Relaxed crystal structures

MnAlSiO5 (Pnnm), relaxed in r2SCAN+U:
{"group": "Pnnm", "cell": {"a": 8.027, "b": 8.114, "c": 5.65}, "sites": [["Mn", "4e", 0, 0, 0.2434], ["Al", "4g", 0.1233, 0.3637, 0], ["Si", "4g", 0.2511, 0.7444, 0], ["O", "4g", 0.0736, 0.1388, 0], ["O", "4g", 0.1052, 0.6012, 0], ["O", "4g", 0.4257, 0.6386, 0], ["O", "8h", 0.2489, 0.8557, 0.2382]]}

MnAlSnO5 (Pnnm), relaxed in r2SCAN+U:
{"group": "Pnnm", "cell": {"a": 8.343, "b": 8.784, "c": 5.946}, "sites": [["Mn", "4e", 0, 0, 0.2483], ["Al", "4g", 0.1193, 0.3788, 0], ["Sn", "4g", 0.2427, 0.7581, 0], ["O", "4g", 0.0375, 0.143, 0], ["O", "4g", 0.0925, 0.5926, 0], ["O", "4g", 0.4412, 0.631, 0], ["O", "8h", 0.2525, 0.8809, 0.2661]]}

MnGaGeO5 (Pnnm), relaxed in r2SCAN+U:
{"group": "Pnnm", "cell": {"a": 8.329, "b": 8.428, "c": 5.792}, "sites": [["Mn", "4e", 0, 0, 0.2441], ["Ga", "4g", 0.123, 0.3604, 0], ["Ge", "4g", 0.2502, 0.7454, 0], ["O", "4g", 0.0674, 0.1339, 0], ["O", "4g", 0.101, 0.5988, 0], ["O", "4g", 0.4304, 0.634, 0], ["O", "8h", 0.2415, 0.8645, 0.245]]}

MnAlGeO5 (Pnnm), relaxed in r2SCAN+U:
{"group": "Pnnm", "cell": {"a": 8.201, "b": 8.265, "c": 5.746}, "sites": [["Mn", "4e", 0, 0, 0.2439], ["Al", "4g", 0.1207, 0.364, 0], ["Ge", "4g", 0.2501, 0.7478, 0], ["O", "4g", 0.0654, 0.1408, 0], ["O", "4g", 0.0998, 0.5968, 0], ["O", "4g", 0.4345, 0.6371, 0], ["O", "8h", 0.2484, 0.8656, 0.2498]]}

MnInSiO5 (Pnnm), relaxed in r2SCAN+U:
{"group": "Pnnm", "cell": {"a": 8.572, "b": 8.618, "c": 5.878}, "sites": [["Mn", "4e", 0, 0, 0.2425], ["In", "4g", 0.1316, 0.3554, 0], ["Si", "4g", 0.2465, 0.7322, 0], ["O", "4g", 0.0801, 0.1163, 0], ["O", "4g", 0.1093, 0.6014, 0], ["O", "4g", 0.4105, 0.6263, 0], ["O", "8h", 0.2273, 0.8417, 0.2217]]}

MnGaSnO5 (Pnnm), relaxed in r2SCAN+U:
{"group": "Pnnm", "cell": {"a": 8.521, "b": 8.85, "c": 5.971}, "sites": [["Mn", "4e", 0, 0, 0.2472], ["Ga", "4g", 0.1207, 0.3693, 0], ["Sn", "4g", 0.246, 0.7546, 0], ["O", "4g", 0.0442, 0.1378, 0], ["O", "4g", 0.0933, 0.5949, 0], ["O", "4g", 0.4397, 0.6295, 0], ["O", "8h", 0.2443, 0.8816, 0.2616]]}
